Relaxed structures from a DFT study of atomic F adsorbed on Ir(111) precovered with 13.6 F per nm²

They can include metastable forms and reference structures, such as a clean host or a free molecule. Learned potentials proposed many of the starting structures, and made any amorphous part.

A slab (F15Ir96), relaxed in rev-vdW-DF2 with the first 64 atoms held:
111
Lattice="10.9144 0 0 -5.4572 9.4522 0 0 0 25" pbc="T T F"
Ir 1.364 0.788 6
Ir 4.093 0.788 6
Ir 6.822 0.788 6
Ir 9.55 0.788 6
Ir 0 3.151 6
Ir 2.729 3.151 6
Ir 5.457 3.151 6
Ir 8.186 3.151 6
Ir -1.364 5.514 6
Ir 1.364 5.514 6
Ir 4.093 5.514 6
Ir 6.822 5.514 6
Ir -2.729 7.877 6
Ir 0 7.877 6
Ir 2.729 7.877 6
Ir 5.457 7.877 6
Ir 0 0 8.228
Ir 2.729 0 8.228
Ir 5.457 0 8.228
Ir 8.186 0 8.228
Ir -1.364 2.363 8.228
Ir 1.364 2.363 8.228
Ir 4.093 2.363 8.228
Ir 6.822 2.363 8.228
Ir -2.729 4.726 8.228
Ir 0 4.726 8.228
Ir 2.729 4.726 8.228
Ir 5.457 4.726 8.228
Ir -4.093 7.089 8.228
Ir -1.364 7.089 8.228
Ir 1.364 7.089 8.228
Ir 4.093 7.089 8.228
Ir 0 1.575 10.456
Ir 2.729 1.575 10.456
Ir 5.457 1.575 10.456
Ir 8.186 1.575 10.456
Ir -1.364 3.938 10.456
Ir 1.364 3.938 10.456
Ir 4.093 3.938 10.456
Ir 6.822 3.938 10.456
Ir -2.729 6.301 10.456
Ir 0 6.301 10.456
Ir 2.729 6.301 10.456
Ir 5.457 6.301 10.456
Ir -4.093 8.665 10.456
Ir -1.364 8.665 10.456
Ir 1.364 8.665 10.456
Ir 4.093 8.665 10.456
Ir 1.364 0.788 12.684
Ir 4.093 0.788 12.684
Ir 6.822 0.788 12.684
Ir 9.55 0.788 12.684
Ir 0 3.151 12.684
Ir 2.729 3.151 12.684
Ir 5.457 3.151 12.684
Ir 8.186 3.151 12.684
Ir -1.364 5.514 12.684
Ir 1.364 5.514 12.684
Ir 4.093 5.514 12.684
Ir 6.822 5.514 12.684
Ir -2.729 7.877 12.684
Ir 0 7.877 12.684
Ir 2.729 7.877 12.684
Ir 5.457 7.877 12.684
Ir 1.385 2.369 14.912
Ir 4.104 2.359 14.944
Ir 6.821 2.359 14.944
Ir 9.541 2.368 14.91
Ir -2.726 4.728 14.944
Ir 0.006 4.724 14.94
Ir 2.737 4.727 14.944
Ir 5.463 4.723 14.949
Ir -4.084 7.081 14.944
Ir -1.36 7.086 14.946
Ir 1.369 7.086 14.945
Ir 4.096 7.081 14.944
Ir -2.723 9.449 14.939
Ir 0.005 9.45 14.946
Ir 2.733 9.447 14.94
Ir 5.462 9.431 14.912
Ir 0.007 1.571 17.032
Ir 2.714 1.572 17.09
Ir 5.465 1.571 17.095
Ir 8.217 1.571 17.089
Ir -1.345 3.914 17.089
Ir 1.363 3.917 17.094
Ir 4.098 3.932 17.097
Ir 6.834 3.931 17.095
Ir -2.721 6.297 17.095
Ir 0.007 6.293 17.094
Ir 2.736 6.297 17.093
Ir 5.465 6.3 17.097
Ir -4.098 8.679 17.09
Ir -1.362 8.663 17.092
Ir 1.375 8.663 17.094
Ir 4.111 8.676 17.094
F 2.69 1.57 18.987
F 5.468 1.569 18.983
F 8.245 1.57 18.986
F -1.33 3.89 18.986
F 1.352 3.888 18.99
F 4.1 3.929 18.985
F 6.84 3.928 18.984
F -2.717 6.295 18.983
F 0.01 6.29 18.982
F 2.739 6.295 18.983
F 5.469 6.3 18.985
F -4.108 8.701 18.987
F -1.36 8.662 18.981
F 1.38 8.662 18.982
F 4.131 8.701 18.99

A slab (F15Ir96), relaxed in rev-vdW-DF2 with the first 64 atoms held:
111
Lattice="10.9144 0 0 -5.4572 9.4522 0 0 0 25" pbc="T T F"
Ir 1.364 0.788 6
Ir 4.093 0.788 6
Ir 6.822 0.788 6
Ir 9.55 0.788 6
Ir 0 3.151 6
Ir 2.729 3.151 6
Ir 5.457 3.151 6
Ir 8.186 3.151 6
Ir -1.364 5.514 6
Ir 1.364 5.514 6
Ir 4.093 5.514 6
Ir 6.822 5.514 6
Ir -2.729 7.877 6
Ir 0 7.877 6
Ir 2.729 7.877 6
Ir 5.457 7.877 6
Ir 0 0 8.228
Ir 2.729 0 8.228
Ir 5.457 0 8.228
Ir 8.186 0 8.228
Ir -1.364 2.363 8.228
Ir 1.364 2.363 8.228
Ir 4.093 2.363 8.228
Ir 6.822 2.363 8.228
Ir -2.729 4.726 8.228
Ir 0 4.726 8.228
Ir 2.729 4.726 8.228
Ir 5.457 4.726 8.228
Ir -4.093 7.089 8.228
Ir -1.364 7.089 8.228
Ir 1.364 7.089 8.228
Ir 4.093 7.089 8.228
Ir 0 1.575 10.456
Ir 2.729 1.575 10.456
Ir 5.457 1.575 10.456
Ir 8.186 1.575 10.456
Ir -1.364 3.938 10.456
Ir 1.364 3.938 10.456
Ir 4.093 3.938 10.456
Ir 6.822 3.938 10.456
Ir -2.729 6.301 10.456
Ir 0 6.301 10.456
Ir 2.729 6.301 10.456
Ir 5.457 6.301 10.456
Ir -4.093 8.665 10.456
Ir -1.364 8.665 10.456
Ir 1.364 8.665 10.456
Ir 4.093 8.665 10.456
Ir 1.364 0.788 12.684
Ir 4.093 0.788 12.684
Ir 6.822 0.788 12.684
Ir 9.55 0.788 12.684
Ir 0 3.151 12.684
Ir 2.729 3.151 12.684
Ir 5.457 3.151 12.684
Ir 8.186 3.151 12.684
Ir -1.364 5.514 12.684
Ir 1.364 5.514 12.684
Ir 4.093 5.514 12.684
Ir 6.822 5.514 12.684
Ir -2.729 7.877 12.684
Ir 0 7.877 12.684
Ir 2.729 7.877 12.684
Ir 5.457 7.877 12.684
Ir 0.013 0.006 14.936
Ir 8.184 0.008 14.935
Ir 4.1 2.343 14.935
Ir -1.358 2.364 14.945
Ir 1.369 2.357 14.943
Ir 6.828 2.358 14.944
Ir -2.725 4.722 14.946
Ir 0.008 4.721 14.946
Ir 2.736 4.708 14.924
Ir 5.461 4.711 14.922
Ir 4.098 7.112 14.879
Ir -2.722 9.438 14.945
Ir 0.006 9.438 14.945
Ir -1.358 7.078 14.953
Ir 1.372 7.075 14.952
Ir 6.825 7.074 14.952
Ir 0.014 1.58 17.09
Ir 2.734 1.556 17.092
Ir 5.47 1.557 17.092
Ir 8.187 1.58 17.091
Ir -1.358 3.942 17.096
Ir 1.388 3.948 17.095
Ir 4.103 3.894 17.068
Ir 6.814 3.951 17.093
Ir -2.743 6.294 17.102
Ir 0.032 6.29 17.102
Ir 2.784 6.31 17.069
Ir 5.418 6.313 17.072
Ir -4.095 8.643 17.097
Ir -1.354 8.649 17.099
Ir 1.384 8.642 17.094
Ir 4.1 8.69 17.069
F 4.1 6.274 18.753
F 2.729 1.542 18.981
F 5.48 1.544 18.981
F 0.019 1.592 18.978
F 8.188 1.59 18.979
F 4.107 3.82 18.959
F -1.355 3.941 18.985
F 1.421 3.973 18.989
F 6.79 3.973 18.987
F -2.755 6.295 18.995
F 0.051 6.292 18.995
F -4.117 8.616 18.991
F -1.351 8.645 18.987
F 1.411 8.618 18.989
F 4.102 8.752 18.963
